Relaxed structures from a DFT study of Mg on Zn's site at the coherent twin boundary on (111) in ZnSe (F-43m)

They can include metastable forms and reference structures, such as a clean host or a free molecule. Learned potentials proposed many of the starting structures, and made any amorphous part.

A guest at one site (MgSe120Zn119), relaxed in r2SCAN:
240
Lattice="12.0207 -6.9402 0 0 13.8803 0 0 0 32.7394" pbc="T T T"
Se 6.007 -3.468 2.438
Se 10.005 -3.463 2.423
Se 0.002 0.001 2.437
Se 4.006 0.001 2.437
Se 8.01 0.002 2.438
Se 2.004 3.469 2.437
Se 6.024 3.478 2.423
Se 10.022 3.472 2.438
Se 0 6.936 2.438
Se 4.007 6.936 2.438
Se 8.018 6.943 2.438
Se 2.004 10.395 2.423
Zn 12.005 -4.617 3.235
Zn 4.024 2.323 3.235
Zn 2.004 12.705 3.235
Zn 8.01 -4.625 3.254
Zn 6.008 -1.155 3.26
Zn 10.014 -1.154 3.254
Zn 8.018 2.316 3.255
Zn 2.004 5.781 3.26
Zn 6.014 5.786 3.254
Zn 10.02 5.785 3.26
Zn 0 9.249 3.254
Zn 4.007 9.249 3.255
Se 11.952 -4.587 5.682
Se 6.007 -1.155 5.715
Se 10.004 -1.146 5.709
Se 8.03 2.32 5.709
Se 12.019 2.296 5.708
Se 4.077 2.353 5.682
Se 2.004 5.779 5.715
Se 6.025 5.794 5.709
Se 10.022 5.786 5.715
Se 4.009 9.236 5.709
Se 7.998 9.261 5.709
Se 2.004 12.644 5.682
Zn 8.01 -2.311 6.538
Zn 12.003 -2.293 6.535
Mg 2.004 1.157 6.541
Zn 6.037 1.162 6.535
Zn 10.018 1.157 6.54
Zn 4.026 4.647 6.535
Zn 8.02 4.63 6.537
Zn 12.013 4.601 6.535
Zn 2.004 8.091 6.537
Zn 6.011 8.097 6.54
Zn 9.991 8.103 6.535
Zn 4.016 11.541 6.535
Se 10.016 -5.782 8.997
Se 8.014 -2.313 8.997
Se 12.019 -2.313 8.997
Se 6.012 1.158 8.997
Se 10.018 1.157 8.999
Se 4.009 4.627 8.997
Se 8.015 4.627 8.997
Se 2.004 8.096 8.997
Se 6.011 8.097 8.999
Se 0.001 11.565 8.997
Se 4.007 11.565 8.997
Se 2.004 1.157 9.087
Zn 8.013 -4.626 9.819
Zn 12.008 -4.619 9.843
Zn 6.01 -1.156 9.816
Zn 10.017 -1.156 9.819
Zn 4.02 2.321 9.842
Zn 8.015 2.314 9.819
Zn 2.004 5.783 9.816
Zn 6.012 5.784 9.819
Zn 10.018 5.784 9.816
Zn 0.001 9.252 9.819
Zn 4.007 9.252 9.819
Zn 2.004 12.708 9.842
Se 8.013 -4.625 12.272
Se 12.013 -4.622 12.291
Se 6.01 -1.156 12.27
Se 10.015 -1.156 12.272
Se 4.015 2.318 12.291
Se 8.016 2.315 12.272
Se 2.004 5.782 12.27
Se 6.013 5.784 12.272
Se 10.019 5.784 12.27
Se 0.001 9.251 12.272
Se 4.007 9.251 12.272
Se 2.004 12.714 12.291
Zn 6.009 -3.47 13.089
Zn 10.01 -3.466 13.099
Zn -0.001 -0.001 13.094
Zn 4.008 -0.001 13.093
Zn 8.013 0.001 13.089
Zn 2.004 3.471 13.093
Zn 6.018 3.474 13.099
Zn 10.019 3.471 13.089
Zn 0 6.938 13.089
Zn 4.008 6.938 13.088
Zn 8.016 6.942 13.089
Zn 2.004 10.401 13.099
Se 6.01 -3.47 15.542
Se 0 0 15.547
Se 4.008 0 15.547
Se 8.013 0.001 15.542
Se 2.004 3.471 15.547
Se 10.018 3.47 15.542
Se 0 6.939 15.542
Se 4.007 6.939 15.542
Se 8.015 6.941 15.542
Se 10.014 -3.468 15.55
Se 6.014 3.472 15.55
Se 2.004 10.406 15.55
Zn 10.017 -5.783 16.362
Zn 4.007 -2.314 16.362
Zn 8.011 -2.312 16.363
Zn 2.004 1.157 16.362
Zn 6.011 1.157 16.362
Zn 10.017 1.157 16.359
Zn 0 4.627 16.362
Zn 4.008 4.627 16.362
Zn 8.017 4.629 16.363
Zn 2.004 8.093 16.363
Zn 6.011 8.097 16.359
Zn 0 11.566 16.362
Se 10.017 -5.783 18.815
Se 4.007 -2.314 18.815
Se 8.013 -2.313 18.816
Se 2.004 1.157 18.815
Se 6.011 1.157 18.815
Se 10.017 1.157 18.813
Se 0 4.627 18.815
Se 4.007 4.627 18.815
Se 8.015 4.628 18.816
Se 2.004 8.095 18.816
Se 6.011 8.097 18.813
Se 0 11.567 18.815
Zn 8.013 -4.627 19.631
Zn 2.004 -1.157 19.631
Zn 6.01 -1.156 19.632
Zn 10.017 -1.156 19.631
Zn 0 2.313 19.631
Zn 4.007 2.313 19.631
Zn 8.015 2.314 19.631
Zn 2.004 5.782 19.632
Zn 6.011 5.784 19.631
Zn 10.018 5.784 19.632
Zn 0 9.253 19.631
Zn 4.007 9.253 19.631
Se 8.014 -4.627 22.083
Se 2.004 -1.157 22.084
Se 6.01 -1.157 22.085
Se 10.017 -1.157 22.083
Se 0 2.313 22.084
Se 4.007 2.313 22.084
Se 8.014 2.313 22.083
Se 2.004 5.783 22.085
Se 6.011 5.784 22.083
Se 10.018 5.784 22.085
Se 0 9.253 22.083
Se 4.007 9.253 22.083
Zn 6.01 -3.47 22.906
Zn 10.017 -3.47 22.906
Zn 0 0 22.906
Zn 4.007 0 22.906
Zn 8.014 0 22.906
Zn 2.003 3.47 22.906
Zn 6.011 3.47 22.906
Zn 10.017 3.47 22.906
Zn 0 6.94 22.906
Zn 4.007 6.94 22.906
Zn 8.014 6.94 22.906
Zn 2.003 10.41 22.906
Se 6.01 -3.47 25.364
Se 10.017 -3.47 25.365
Se 0.001 0 25.364
Se 4.007 0 25.364
Se 8.014 0 25.364
Se 2.004 3.47 25.364
Se 6.011 3.47 25.365
Se 10.017 3.47 25.364
Se 0 6.94 25.364
Se 4.007 6.94 25.364
Se 8.014 6.94 25.364
Se 2.004 10.41 25.365
Zn 8.014 -4.627 26.183
Zn 2.004 -1.157 26.183
Zn 6.01 -1.156 26.181
Zn 10.017 -1.157 26.183
Zn 0 2.313 26.183
Zn 4.007 2.313 26.183
Zn 8.014 2.313 26.183
Zn 2.004 5.783 26.181
Zn 6.011 5.784 26.183
Zn 10.018 5.784 26.181
Zn 0 9.253 26.183
Zn 4.007 9.253 26.183
Se 8.013 -4.627 28.636
Se 2.004 -1.157 28.635
Se 6.009 -1.156 28.633
Se 10.017 -1.156 28.636
Se 0 2.313 28.635
Se 4.007 2.313 28.635
Se 8.014 2.313 28.636
Se 2.004 5.782 28.633
Se 6.011 5.784 28.636
Se 10.019 5.784 28.633
Se 0 9.253 28.636
Se 4.007 9.253 28.636
Zn 8.012 -2.312 29.449
Zn 8.016 4.628 29.449
Zn 2.004 8.095 29.449
Zn 10.017 -5.784 29.451
Zn 4.007 -2.313 29.451
Zn 2.004 1.157 29.452
Zn 6.011 1.157 29.451
Zn 10.017 1.157 29.454
Zn 0 4.627 29.451
Zn 4.007 4.627 29.451
Zn 6.01 8.097 29.454
Zn 0 11.567 29.451
Se 10.018 -5.783 31.904
Se 4.006 -2.313 31.904
Se 8.009 -2.31 31.902
Se 2.004 1.157 31.906
Se 6.01 1.157 31.904
Se 10.017 1.157 31.908
Se 0 4.626 31.904
Se 4.007 4.626 31.904
Se 8.019 4.63 31.902
Se 2.004 8.091 31.902
Se 6.011 8.097 31.908
Se 0.001 11.567 31.904
Zn 6.008 -3.47 32.724
Zn 10.012 -3.467 32.712
Zn 0 0 32.722
Zn 4.007 0 32.723
Zn 8.012 0.002 32.724
Zn 2.004 3.47 32.722
Zn 6.016 3.473 32.712
Zn 10.02 3.471 32.724
Zn 0 6.938 32.724
Zn 4.008 6.938 32.724
Zn 8.016 6.942 32.724
Zn 2.004 10.404 32.712

A guest at one site (MgSe120Zn119), relaxed in r2SCAN:
240
Lattice="12.0207 -6.9402 0 0 13.8803 0 0 0 32.7394" pbc="T T T"
Se 10.015 -3.468 2.435
Se 0.001 0 2.437
Se 4.007 0.001 2.44
Se 8.013 0 2.437
Se 12.018 0.001 2.435
Se 2.005 3.469 2.44
Se 6.009 3.469 2.44
Se 10.02 3.472 2.435
Se 4.007 6.939 2.437
Se 8.017 6.941 2.435
Se 2.004 10.407 2.435
Se 6.01 10.407 2.435
Zn 12.018 -4.625 3.25
Zn 6.01 -1.161 3.25
Zn 8.017 2.315 3.25
Zn 2 5.785 3.25
Zn 6.014 5.785 3.25
Zn 2.004 12.72 3.25
Zn 8.014 -4.627 3.253
Zn 10.016 -1.156 3.255
Zn 4.007 2.313 3.266
Zn 10.019 5.784 3.256
Zn 0 9.253 3.253
Zn 4.007 9.252 3.256
Se 8.014 -4.627 5.706
Se 12.013 -4.623 5.701
Se 6.011 -1.166 5.701
Se 10.016 -1.156 5.709
Se 4.007 2.313 5.722
Se 8.022 2.317 5.701
Se 1.996 5.788 5.701
Se 6.018 5.788 5.701
Se 10.019 5.784 5.709
Se 0 9.253 5.706
Se 4.007 9.252 5.709
Se 2.003 12.714 5.701
Zn 10.015 -5.783 6.532
Zn 8.015 -2.316 6.532
Zn 12.019 -2.313 6.534
Zn 1.987 1.147 6.514
Zn 6.027 1.147 6.513
Zn 10.02 1.157 6.532
Zn 4.007 4.646 6.514
Zn 8.016 4.627 6.534
Zn 2.002 8.099 6.532
Zn 6.012 8.099 6.532
Zn -0.001 11.565 6.532
Zn 4.007 11.565 6.534
Se 4.007 -2.31 8.994
Se 8.027 -2.325 8.992
Se 1.928 1.113 8.965
Se 6.086 1.113 8.965
Se 10.034 1.151 8.992
Se 0.003 4.625 8.994
Se 8.011 4.625 8.994
Se 12.008 4.615 8.992
Se 4.007 4.713 8.965
Se 2 8.114 8.992
Se 6.014 8.114 8.992
Se 10.001 8.091 8.992
Zn 8.014 -4.627 9.821
Zn 11.993 -4.63 9.815
Zn 6.027 -1.18 9.815
Zn 10.021 -1.159 9.816
Mg 4.007 2.313 9.801
Zn 8.042 2.311 9.815
Zn 1.992 5.809 9.816
Zn 6.022 5.809 9.815
Zn 10.014 5.781 9.816
Zn 0 9.253 9.821
Zn 4.007 9.258 9.816
Zn 1.987 12.701 9.815
Se 8.014 -4.627 12.273
Se 2.004 -1.159 12.27
Se 6.01 -1.159 12.27
Se 10.017 -1.157 12.269
Se -0.001 2.315 12.27
Se 4.007 2.313 12.348
Se 8.015 2.315 12.27
Se 2.001 5.783 12.27
Se 6.012 5.783 12.27
Se 10.018 5.783 12.269
Se 0 9.253 12.273
Se 4.007 9.253 12.269
Zn 10.017 -3.469 13.09
Zn 0.001 0 13.087
Zn 4.007 -0.012 13.111
Zn 8.013 0 13.087
Zn 1.993 3.475 13.111
Zn 6.02 3.476 13.112
Zn 10.018 3.471 13.09
Zn -0.001 6.94 13.09
Zn 4.007 6.939 13.087
Zn 8.015 6.94 13.09
Zn 2.004 10.409 13.09
Zn 6.01 10.409 13.09
Se 10.016 -3.469 15.544
Se 0.001 0 15.541
Se 8.013 0 15.541
Se 12.019 0 15.544
Se 10.019 3.471 15.544
Se 4.007 6.939 15.541
Se 8.016 6.94 15.544
Se 2.004 10.408 15.544
Se 6.01 10.408 15.544
Se 4.007 -0.009 15.561
Se 1.996 3.474 15.56
Se 6.018 3.474 15.561
Zn 10.019 -5.782 16.36
Zn 8.012 -2.313 16.36
Zn 12.014 -2.31 16.37
Zn 2.002 1.156 16.365
Zn 6.011 1.156 16.365
Zn 10.016 1.158 16.36
Zn 4.007 4.628 16.365
Zn 8.021 4.631 16.37
Zn 2.003 8.095 16.36
Zn 6.011 8.095 16.36
Zn 0.002 11.567 16.36
Zn 4.007 11.559 16.37
Se 10.018 -5.783 18.814
Se 8.013 -2.313 18.814
Se 12.018 -2.312 18.821
Se 2.003 1.156 18.818
Se 6.011 1.156 18.818
Se 10.017 1.157 18.814
Se 4.007 4.627 18.818
Se 8.017 4.628 18.821
Se 2.003 8.096 18.814
Se 6.011 8.096 18.814
Se 0.001 11.567 18.814
Se 4.007 11.564 18.821
Zn 8.014 -4.627 19.631
Zn 2.003 -1.157 19.634
Zn 6.01 -1.157 19.634
Zn 10.014 -1.155 19.634
Zn -0.001 2.314 19.634
Zn 4.007 2.313 19.633
Zn 8.014 2.314 19.634
Zn 2.003 5.784 19.634
Zn 6.011 5.784 19.634
Zn 10.02 5.785 19.634
Zn 4.007 9.25 19.634
Zn 0 9.253 19.631
Se 8.014 -4.627 22.084
Se 2.003 -1.157 22.086
Se 6.01 -1.157 22.086
Se 10.016 -1.156 22.087
Se 0 2.313 22.086
Se 4.007 2.313 22.086
Se 8.014 2.313 22.086
Se 2.003 5.784 22.086
Se 6.01 5.784 22.086
Se 10.018 5.784 22.087
Se 0 9.253 22.084
Se 4.007 9.252 22.087
Zn 6.01 -3.471 22.907
Zn 10.017 -3.47 22.907
Zn 0.001 0 22.909
Zn 4.007 0 22.908
Zn 8.013 0 22.909
Zn 2.003 3.47 22.908
Zn 6.01 3.47 22.908
Zn 10.018 3.47 22.907
Zn 0 6.94 22.907
Zn 4.007 6.939 22.909
Zn 8.014 6.94 22.907
Zn 2.003 10.41 22.907
Se 6.01 -3.47 25.366
Se 10.017 -3.47 25.366
Se 0 0 25.367
Se 4.007 0 25.367
Se 8.014 0 25.367
Se 2.004 3.47 25.366
Se 6.01 3.47 25.367
Se 10.017 3.47 25.366
Se 0 6.94 25.366
Se 4.007 6.94 25.367
Se 8.014 6.94 25.366
Se 2.003 10.41 25.366
Zn 8.014 -4.627 26.185
Zn 2.004 -1.157 26.185
Zn 6.01 -1.157 26.185
Zn 10.017 -1.157 26.185
Zn 0 2.314 26.185
Zn 4.007 2.313 26.185
Zn 8.014 2.314 26.185
Zn 2.003 5.783 26.185
Zn 6.011 5.783 26.185
Zn 10.017 5.783 26.185
Zn 0 9.253 26.185
Zn 4.007 9.254 26.185
Se 8.014 -4.627 28.637
Se 2.004 -1.157 28.637
Se 6.01 -1.157 28.637
Se 10.018 -1.157 28.637
Se 0 2.313 28.637
Se 4.007 2.313 28.637
Se 8.013 2.313 28.637
Se 2.004 5.783 28.637
Se 6.01 5.783 28.637
Se 10.017 5.783 28.637
Se 0 9.253 28.637
Se 4.007 9.254 28.637
Zn 10.017 -5.784 29.453
Zn 4.007 -2.313 29.454
Zn 8.014 -2.313 29.453
Zn 2.004 1.157 29.454
Zn 6.01 1.157 29.454
Zn 10.017 1.157 29.453
Zn 0 4.626 29.454
Zn 4.007 4.627 29.454
Zn 8.013 4.626 29.454
Zn 2.004 8.097 29.453
Zn 6.01 8.097 29.453
Zn 0 11.567 29.453
Se 10.018 -5.783 31.906
Se 4.007 -2.313 31.907
Se 8.013 -2.313 31.906
Se 2.004 1.157 31.907
Se 6.01 1.157 31.907
Se 10.017 1.157 31.906
Se 0.001 4.626 31.907
Se 4.007 4.626 31.907
Se 8.013 4.626 31.907
Se 2.003 8.096 31.906
Se 6.01 8.096 31.906
Se 0.001 11.567 31.906
Zn 6.01 -3.471 32.722
Zn 10.017 -3.469 32.722
Zn 0 0 32.723
Zn 4.007 0.001 32.726
Zn 8.014 0 32.723
Zn 2.004 3.469 32.726
Zn 6.009 3.469 32.726
Zn 10.018 3.471 32.722
Zn -0.001 6.94 32.722
Zn 4.007 6.94 32.723
Zn 8.015 6.94 32.722
Zn 2.004 10.409 32.722

A guest at one site (MgSe120Zn119), relaxed in r2SCAN:
240
Lattice="12.0207 -6.9402 0 0 13.8803 0 0 0 32.7394" pbc="T T T"
Se 10.002 -3.463 2.438
Se 4.007 -0.081 2.41
Se 0.003 0.002 2.442
Se 8.011 0.002 2.442
Se 12.007 0.01 2.438
Se 1.933 3.511 2.41
Se 6.081 3.51 2.41
Se 10.033 3.477 2.438
Se 4.007 6.937 2.442
Se 8.028 6.95 2.438
Se 2.002 10.393 2.438
Se 6.013 10.393 2.438
Zn 8.014 -4.627 3.262
Zn 11.995 -4.623 3.258
Zn 6.02 -1.181 3.258
Zn 10.013 -1.154 3.261
Mg 4.007 2.313 3.258
Zn 8.04 2.317 3.258
Zn 1.988 5.804 3.258
Zn 6.027 5.804 3.258
Zn 10.022 5.786 3.261
Zn 4.007 9.249 3.261
Zn 0 9.254 3.262
Zn 1.994 12.699 3.258
Se 8.014 -4.627 5.716
Se 2.003 -1.157 5.714
Se 6.012 -1.157 5.714
Se 10.018 -1.157 5.715
Se 0 2.312 5.714
Se 8.015 2.312 5.714
Se 2.004 5.784 5.714
Se 6.01 5.784 5.714
Se 10.018 5.783 5.715
Se 0 9.254 5.716
Se 4.007 9.254 5.715
Se 4.007 2.313 5.799
Zn 10.017 -5.783 6.539
Zn 4.007 -2.313 6.539
Zn 8.014 -2.314 6.539
Zn 10.018 1.157 6.539
Zn 0.001 4.627 6.539
Zn 8.014 4.626 6.539
Zn 2.003 8.097 6.539
Zn 6.011 8.097 6.539
Zn 0.001 11.567 6.539
Zn 1.992 1.15 6.563
Zn 6.023 1.15 6.564
Zn 4.007 4.64 6.563
Se 10.017 -5.784 8.999
Se 4.007 -2.313 8.999
Se 8.015 -2.314 8.999
Se 1.997 1.153 9.017
Se 6.017 1.153 9.017
Se 10.019 1.156 8.999
Se 0.001 4.626 8.999
Se 4.007 4.634 9.017
Se 8.014 4.627 8.999
Se 2.004 8.098 8.999
Se 6.011 8.098 8.999
Se 0 11.566 8.999
Zn 8.014 -4.627 9.818
Zn 12.015 -4.625 9.825
Zn 6.012 -1.162 9.825
Zn 10.018 -1.157 9.818
Zn 4.007 2.313 9.818
Zn 8.02 2.315 9.825
Zn 2 5.787 9.825
Zn 6.015 5.787 9.825
Zn 10.017 5.783 9.818
Zn 0 9.254 9.818
Zn 4.007 9.254 9.818
Zn 2.002 12.718 9.825
Se 8.014 -4.627 12.271
Se 12.019 -4.626 12.276
Se 6.011 -1.159 12.276
Se 10.017 -1.156 12.271
Se 4.007 2.313 12.273
Se 8.016 2.315 12.276
Se 2.002 5.785 12.276
Se 6.013 5.785 12.276
Se 10.018 5.784 12.271
Se 0 9.254 12.271
Se 4.007 9.253 12.271
Se 2.004 12.721 12.276
Zn 10.016 -3.469 13.09
Zn 0 0 13.089
Zn 4.007 0 13.09
Zn 8.014 0 13.089
Zn 12.019 0.001 13.091
Zn 2.004 3.47 13.09
Zn 6.01 3.47 13.09
Zn 10.019 3.471 13.09
Zn 4.007 6.94 13.089
Zn 8.016 6.941 13.09
Zn 2.004 10.408 13.09
Zn 6.01 10.408 13.09
Se 6.011 -3.471 15.543
Se 10.017 -3.47 15.543
Se 0 0 15.543
Se 4.007 0 15.543
Se 8.014 0 15.543
Se 2.004 3.47 15.543
Se 6.011 3.47 15.543
Se 10.018 3.471 15.543
Se -0.001 6.941 15.543
Se 4.007 6.94 15.543
Se 8.015 6.941 15.543
Se 2.004 10.409 15.543
Zn 10.018 -5.783 16.36
Zn 4.007 -2.314 16.359
Zn 8.013 -2.313 16.36
Zn 2.004 1.157 16.359
Zn 6.011 1.157 16.359
Zn 10.017 1.157 16.36
Zn 0 4.627 16.359
Zn 4.007 4.627 16.359
Zn 8.014 4.627 16.359
Zn 2.004 8.096 16.36
Zn 6.011 8.096 16.36
Zn 0.001 11.567 16.36
Se 10.018 -5.783 18.813
Se 4.007 -2.314 18.812
Se 8.014 -2.313 18.813
Se 2.004 1.157 18.812
Se 6.011 1.157 18.812
Se 10.017 1.157 18.813
Se 0 4.627 18.812
Se 4.007 4.627 18.812
Se 8.014 4.627 18.812
Se 2.004 8.097 18.813
Se 6.011 8.097 18.813
Se 0 11.567 18.813
Zn 8.014 -4.627 19.629
Zn 2.004 -1.157 19.629
Zn 6.01 -1.157 19.629
Zn 10.017 -1.157 19.629
Zn 0 2.314 19.629
Zn 4.007 2.313 19.629
Zn 8.014 2.314 19.629
Zn 2.003 5.783 19.629
Zn 6.011 5.783 19.629
Zn 10.017 5.783 19.629
Zn 0 9.254 19.629
Zn 4.007 9.254 19.629
Se 8.014 -4.627 22.081
Se 2.004 -1.157 22.081
Se 6.01 -1.157 22.081
Se 10.017 -1.157 22.081
Se 0 2.314 22.081
Se 4.007 2.313 22.081
Se 8.014 2.314 22.081
Se 2.003 5.783 22.081
Se 6.011 5.783 22.081
Se 10.017 5.783 22.081
Se 0 9.254 22.081
Se 4.007 9.254 22.081
Zn 6.011 -3.47 22.904
Zn 10.017 -3.47 22.904
Zn 0 0 22.902
Zn 4.007 0 22.903
Zn 8.013 0 22.902
Zn 2.004 3.47 22.903
Zn 6.01 3.47 22.903
Zn 10.018 3.47 22.904
Zn 0 6.94 22.904
Zn 4.007 6.94 22.902
Zn 8.014 6.94 22.904
Zn 2.003 10.41 22.904
Se 6.011 -3.471 25.363
Se 10.017 -3.47 25.363
Se 0.001 0.001 25.36
Se 4.007 0 25.362
Se 8.013 0.001 25.36
Se 2.004 3.47 25.362
Se 6.01 3.47 25.362
Se 10.018 3.47 25.363
Se 0 6.941 25.363
Se 4.007 6.939 25.36
Se 8.014 6.941 25.363
Se 2.003 10.41 25.363
Zn 8.014 -4.627 26.183
Zn 2.003 -1.157 26.18
Zn 6.011 -1.157 26.18
Zn 10.015 -1.155 26.178
Zn 0 2.313 26.18
Zn 4.007 2.313 26.181
Zn 8.014 2.313 26.18
Zn 2.004 5.784 26.18
Zn 6.01 5.784 26.18
Zn 10.019 5.785 26.178
Zn 0 9.254 26.183
Zn 4.007 9.251 26.178
Se 8.014 -4.627 28.636
Se 2.004 -1.157 28.632
Se 6.01 -1.157 28.632
Se 10.012 -1.153 28.63
Se 0 2.314 28.632
Se 4.007 2.313 28.634
Se 8.013 2.314 28.632
Se 2.003 5.783 28.632
Se 6.011 5.783 28.632
Se 10.023 5.787 28.63
Se 4.007 9.247 28.63
Se 0 9.254 28.636
Zn 12.015 -2.31 29.44
Zn 8.02 4.63 29.44
Zn 4.007 11.56 29.44
Zn 10.019 -5.782 29.452
Zn 8.012 -2.313 29.452
Zn 2.003 1.157 29.45
Zn 6.011 1.157 29.45
Zn 10.016 1.158 29.452
Zn 4.007 4.627 29.45
Zn 2.003 8.095 29.452
Zn 6.011 8.095 29.452
Zn 0.002 11.567 29.452
Se 10.021 -5.781 31.906
Se 8.01 -2.312 31.906
Se 12.007 -2.305 31.89
Se 2.005 1.157 31.904
Se 6.009 1.157 31.904
Se 10.014 1.159 31.906
Se 4.007 4.625 31.904
Se 8.027 4.635 31.89
Se 2.003 8.092 31.906
Se 6.011 8.092 31.906
Se 0.004 11.569 31.906
Se 4.007 11.551 31.89
Zn 10.014 -3.468 32.723
Zn 0.002 0.001 32.726
Zn 4.007 -0.019 32.702
Zn 8.012 0.001 32.726
Zn 12.017 0.002 32.723
Zn 1.987 3.48 32.702
Zn 6.027 3.48 32.702
Zn 10.021 3.472 32.723
Zn 4.007 6.938 32.726
Zn 8.018 6.942 32.723
Zn 2.004 10.406 32.723
Zn 6.01 10.406 32.723
